Relaxed structures: Pnma Sb2Se3(101) on P63/mmc MnTe(10-10)

2 cells of Sb2Se3(101) on 5 of MnTe(10-10), with [010] along [1-21-3]; the film is strained by +4.9% and −3.5% in the plane and +0.8% along its normal. The learned potential PET-MAD placed the film on the substrate, for up to three pairs of terminations. DFT then relaxed up to 6 Å on each side of the interface, with the rest of the substrate held and the rest of the film rigid, and the same atoms of each slab alone.

The interface (70 Mn, 48 Sb, 72 Se and 70 Te atoms), relaxed in r2SCAN+rVV10:
260
Lattice="4.1127 6.5714 0 -16.4506 6.5714 0 0 0 67.2" pbc="T T F"
Te -2.048 1.645 7.531
Te -14.386 8.217 7.531
Te -10.274 8.217 7.531
Te -6.161 8.217 7.531
Te -2.048 8.217 7.531
Mn 0.006 0.162 8.928
Mn -4.106 3.128 8.931
Mn 0.006 3.128 8.931
Mn -12.332 6.733 8.928
Mn -8.22 6.733 8.928
Mn -4.107 6.733 8.928
Mn 0.006 6.733 8.928
Mn -12.331 9.7 8.931
Mn -8.219 9.7 8.931
Mn -4.106 9.7 8.931
Te -10.278 4.931 9.995
Te -6.166 4.931 9.995
Te -2.053 4.931 9.995
Te 2.06 4.931 9.995
Te -10.278 11.502 9.995
Te -4.113 1.643 11.394
Te 0 1.643 11.394
Te -12.338 8.214 11.394
Te -8.225 8.214 11.394
Te -4.113 8.214 11.394
Mn -6.171 3.305 12.552
Mn -2.058 3.305 12.552
Mn 2.054 3.305 12.552
Mn -14.395 6.56 12.555
Mn -10.283 6.56 12.555
Mn -6.17 6.56 12.555
Mn -2.057 6.56 12.555
Mn 2.055 6.56 12.555
Mn -10.284 9.876 12.552
Mn -6.171 9.876 12.552
Te -12.338 4.929 13.8
Te -8.225 4.928 13.8
Te -4.113 4.928 13.8
Te 0 4.928 13.8
Te -12.338 11.5 13.8
Te -2.056 1.643 14.987
Te -14.394 8.214 14.987
Te -10.282 8.214 14.987
Te -6.169 8.214 14.987
Te -2.056 8.214 14.987
Mn 0 0 16.174
Mn -8.225 3.286 16.174
Mn -4.113 3.286 16.174
Mn 0 3.286 16.174
Mn -12.338 6.571 16.174
Mn -8.225 6.571 16.174
Mn -4.113 6.571 16.174
Mn 0 6.571 16.174
Mn -12.338 9.857 16.174
Mn -8.225 9.857 16.174
Te -10.282 4.928 17.362
Te -6.169 4.928 17.362
Te -2.056 4.928 17.362
Te 2.056 4.928 17.362
Te -10.282 11.5 17.362
Te -4.113 1.643 18.549
Te 0 1.643 18.549
Te -12.338 8.214 18.549
Te -8.225 8.214 18.549
Te -4.113 8.214 18.549
Mn -6.169 3.286 19.736
Mn -2.056 3.286 19.736
Mn 2.056 3.286 19.736
Mn -14.394 6.571 19.736
Mn -10.282 6.571 19.736
Mn -6.169 6.571 19.736
Mn -2.056 6.571 19.736
Mn 2.056 6.571 19.736
Mn -10.282 9.857 19.736
Mn -6.169 9.857 19.736
Te -12.338 4.929 20.923
Te -8.225 4.928 20.923
Te -4.113 4.928 20.923
Te 0 4.928 20.923
Te -12.338 11.5 20.923
Te -2.056 1.643 22.11
Te -14.394 8.214 22.11
Te -10.282 8.214 22.11
Te -6.169 8.214 22.11
Te -2.056 8.214 22.11
Mn 0 0 23.298
Mn -8.225 3.286 23.298
Mn -4.113 3.286 23.298
Mn 0 3.286 23.298
Mn -12.338 6.571 23.298
Mn -8.225 6.571 23.298
Mn -4.113 6.571 23.298
Mn 0 6.571 23.298
Mn -12.338 9.857 23.298
Mn -8.225 9.857 23.298
Te -10.282 4.928 24.485
Te -6.169 4.928 24.485
Te -2.056 4.928 24.485
Te 2.056 4.928 24.485
Te -10.282 11.5 24.485
Te -4.113 1.643 25.672
Te 0 1.643 25.672
Te -12.338 8.214 25.672
Te -8.225 8.214 25.672
Te -4.113 8.214 25.672
Mn -6.173 3.251 26.912
Mn -2.055 3.26 26.887
Mn -14.402 6.603 26.894
Mn -10.276 6.608 26.901
Mn -6.17 6.6 26.899
Mn -2.055 6.608 26.918
Mn 2.048 6.604 26.899
Mn -14.389 9.826 26.896
Mn -10.286 9.828 26.904
Mn -6.168 9.824 26.898
Te -12.347 4.935 27.977
Te -8.231 4.925 28.004
Te -4.104 4.926 27.986
Te 0.007 4.917 28.008
Te -12.347 11.511 28.006
Te -2.053 1.626 29.448
Te -14.413 8.214 29.404
Te -10.281 8.245 29.383
Te -6.176 8.21 29.425
Te -2.06 8.201 29.375
Mn -8.263 3.45 30.429
Mn -4.073 3.461 30.372
Mn -0.014 3.481 30.428
Mn -12.405 6.411 30.356
Mn -8.196 6.382 30.41
Mn -4.104 6.384 30.407
Mn 0.006 6.388 30.416
Mn -12.325 10.032 30.404
Mn -8.255 10.062 30.389
Mn -12.333 12.934 30.43
Te -10.354 5.026 31.64
Te -6.127 4.829 31.664
Te -2.022 4.976 31.745
Te 2.077 4.87 31.774
Te -10.301 11.506 31.78
Se -5.88 8.814 33.8
Se -8.332 5.91 34.301
Se -2.123 8.825 34.748
Se -4.191 5.511 34.812
Se -1.043 3.125 35.234
Se 0.956 6.486 35.401
Sb -8.449 3.569 35.507
Sb 1.44 3.909 35.636
Sb -6.309 6.932 35.623
Sb -0.613 0.566 35.699
Sb -4.399 3.371 36.541
Sb -2.33 6.662 36.586
Se -13.768 7.336 36.618
Se -11.699 10.605 36.627
Sb -8.942 11.178 37.226
Sb -10.858 7.798 37.278
Se -6.351 4.587 37.728
Se -4.253 7.897 37.793
Se -10.366 5.175 38.035
Se -8.291 8.489 38.029
Se -0.799 0.673 38.3
Se 1.257 3.947 38.256
Se -2.685 4.584 38.709
Se -0.62 7.856 38.751
Sb -14.604 7.853 39.008
Sb -12.515 11.094 39.027
Se -9.705 11.654 39.639
Se -11.733 8.345 39.65
Sb -4.676 5.848 39.759
Sb -2.62 9.133 39.759
Sb -10.578 5.264 40.686
Sb -8.522 8.55 40.686
Se -8.004 5.943 40.864
Se -5.947 9.228 40.864
Sb -2.91 2.38 41.274
Sb -0.854 5.665 41.274
Se -5.116 3.854 41.647
Se -3.06 7.139 41.647
Se -0.144 0.431 41.769
Se 1.913 3.717 41.769
Se -1.69 3.901 43.077
Se 0.366 7.186 43.077
Se -13.17 7.05 43.206
Se -11.114 10.336 43.206
Sb 1.072 1.954 43.571
Sb 3.128 5.24 43.571
Se -10.271 4.958 43.992
Se -8.215 8.243 43.992
Sb -7.697 5.638 44.172
Sb -5.641 8.924 44.172
Se -4.62 5.873 45.106
Sb -11.561 8.337 45.096
Se -2.563 9.159 45.106
Sb -9.505 11.623 45.096
Sb -3.83 3.042 45.743
Sb -1.773 6.328 45.743
Se -15.671 6.346 46.02
Se -13.615 9.631 46.02
Se -1.205 3.661 46.475
Se 0.851 6.947 46.475
Se -8.035 5.753 46.799
Se -5.978 9.038 46.799
Se -12.091 6.351 47.25
Se -10.034 9.636 47.25
Sb -7.472 3.068 47.529
Sb -5.415 6.354 47.529
Se -4.621 3.537 48.163
Se -2.564 6.823 48.163
Sb -14.148 7.64 48.177
Sb -12.091 10.925 48.177
Sb -1.542 3.77 49.103
Sb 0.514 7.056 49.103
Se -1.024 1.163 49.281
Se 1.032 4.449 49.281
Sb -10.325 7.457 49.692
Sb -8.268 10.743 49.692
Se -12.531 8.931 50.065
Se -10.475 12.217 50.065
Se -7.559 5.509 50.186
Se -5.502 8.794 50.186
Se -11.161 5.692 51.495
Se -9.105 8.978 51.495
Se -4.135 5.556 51.623
Se -2.078 8.842 51.623
Sb -8.399 3.746 51.988
Sb -6.343 7.032 51.988
Se -1.235 3.464 52.409
Se 0.821 6.749 52.409
Sb -0.718 0.859 52.589
Sb 1.339 4.144 52.589
Sb -4.582 3.558 53.514
Sb -2.525 6.844 53.514
Se -14.091 7.665 53.524
Se -12.035 10.951 53.524
Sb -11.227 8.155 54.149
Sb -9.171 11.441 54.149
Se -6.626 4.87 54.417
Se -4.57 8.155 54.417
Se -10.614 5.476 54.858
Se -8.558 8.762 54.858
Se -1.035 0.967 55.242
Se 1.021 4.253 55.242
Se -3.016 4.873 55.567
Se -0.96 8.159 55.567
Sb -14.872 8.162 55.939
Sb -12.816 11.447 55.939
Se -12.019 8.671 56.545
Se -9.963 11.957 56.545
Sb -7.076 2.846 56.611
Sb -5.019 6.132 56.611
Sb -10.835 5.597 57.462
Sb -8.779 8.883 57.462
Se -8.333 6.319 57.886
Se -6.276 9.605 57.886
Sb -3.143 2.666 57.998
Sb -1.086 5.952 57.998
Se -5.363 4.072 58.462
Se -3.306 7.358 58.462
Se -1.639 4.01 59.674
Se 0.418 7.296 59.674

The strained slab of Pnma Sb2Se3(101) alone (48 Sb and 72 Se atoms), relaxed in r2SCAN+rVV10:
120
Lattice="4.1127 6.5714 0 -16.4506 6.5714 0 0 0 40.32" pbc="T T F"
Se -7.649 5.406 7.072
Se -5.592 8.692 7.072
Se -3.979 5.396 8.328
Se -1.923 8.682 8.328
Sb -8.252 3.498 8.762
Sb -6.195 6.784 8.762
Se -1.016 3.114 8.914
Se 1.04 6.4 8.914
Sb -0.569 0.55 9.309
Sb 1.487 3.835 9.309
Sb -4.315 3.333 10.17
Sb -2.258 6.619 10.17
Se -13.771 7.324 10.24
Se -11.714 10.61 10.24
Sb -10.925 7.827 10.85
Sb -8.868 11.113 10.85
Se -6.307 4.58 11.233
Se -4.251 7.866 11.233
Se -10.355 5.176 11.573
Se -8.299 8.462 11.573
Se -0.797 0.658 11.903
Se 1.259 3.944 11.903
Se -2.696 4.584 12.357
Se -0.64 7.87 12.357
Sb -14.588 7.822 12.636
Sb -12.532 11.108 12.636
Se -11.736 8.341 13.244
Se -9.68 11.626 13.244
Sb -4.727 5.879 13.295
Sb -2.67 9.165 13.295
Sb -10.628 5.295 14.222
Sb -8.572 8.581 14.222
Se -8.054 5.974 14.4
Se -5.997 9.26 14.4
Sb -2.96 2.411 14.81
Sb -0.904 5.697 14.81
Se -5.166 3.885 15.183
Se -3.11 7.171 15.183
Se -0.194 0.463 15.305
Se 1.863 3.748 15.305
Se -1.741 3.932 16.613
Se 0.316 7.218 16.613
Se -13.221 7.082 16.742
Se -11.164 10.367 16.742
Sb 1.022 1.986 17.107
Sb 3.078 5.271 17.107
Se -10.321 4.989 17.528
Se -8.265 8.275 17.528
Sb -7.747 5.67 17.708
Sb -5.691 8.956 17.708
Se -4.67 5.905 18.642
Sb -11.611 8.369 18.632
Se -2.614 9.19 18.642
Sb -9.555 11.655 18.632
Sb -3.88 3.074 19.279
Sb -1.824 6.359 19.279
Se -15.721 6.377 19.556
Se -13.665 9.663 19.556
Se -1.256 3.693 20.011
Se 0.801 6.979 20.011
Se -8.085 5.784 20.335
Se -6.029 9.07 20.335
Se -12.141 6.382 20.786
Se -10.085 9.668 20.786
Sb -7.522 3.099 21.065
Sb -5.466 6.385 21.065
Se -4.671 3.569 21.699
Se -2.615 6.854 21.699
Sb -14.198 7.671 21.713
Sb -12.141 10.957 21.713
Sb -1.593 3.802 22.64
Sb 0.464 7.087 22.64
Se -1.074 1.195 22.817
Se 0.982 4.48 22.817
Sb -10.375 7.489 23.228
Sb -8.319 10.774 23.228
Se -12.581 8.963 23.601
Se -10.525 12.248 23.601
Se -7.609 5.54 23.722
Se -5.552 8.826 23.722
Se -11.212 5.724 25.031
Se -9.155 9.01 25.031
Se -4.185 5.588 25.159
Se -2.128 8.873 25.159
Sb -8.45 3.777 25.524
Sb -6.393 7.063 25.524
Se -1.286 3.495 25.945
Se 0.771 6.781 25.945
Sb -0.768 0.89 26.125
Sb 1.289 4.176 26.125
Sb -4.632 3.589 27.049
Sb -2.576 6.875 27.049
Se -14.141 7.697 27.06
Se -12.085 10.982 27.06
Sb -11.278 8.187 27.685
Sb -9.221 11.473 27.685
Se -6.676 4.901 27.953
Se -4.62 8.187 27.953
Se -10.664 5.508 28.394
Se -8.608 8.793 28.394
Se -1.086 0.998 28.778
Se 0.971 4.284 28.778
Se -3.066 4.905 29.103
Se -1.01 8.191 29.103
Sb -14.922 8.193 29.475
Sb -12.866 11.479 29.475
Sb -7.126 2.878 30.147
Sb -5.069 6.164 30.147
Se -12.069 8.702 30.081
Se -10.013 11.988 30.081
Sb -10.885 5.629 30.998
Sb -8.829 8.914 30.998
Se -8.383 6.351 31.422
Se -6.327 9.636 31.422
Sb -3.193 2.697 31.534
Sb -1.137 5.983 31.534
Se -5.413 4.104 31.998
Se -3.357 7.39 31.998
Se -1.689 4.042 33.21
Se 0.368 7.327 33.21
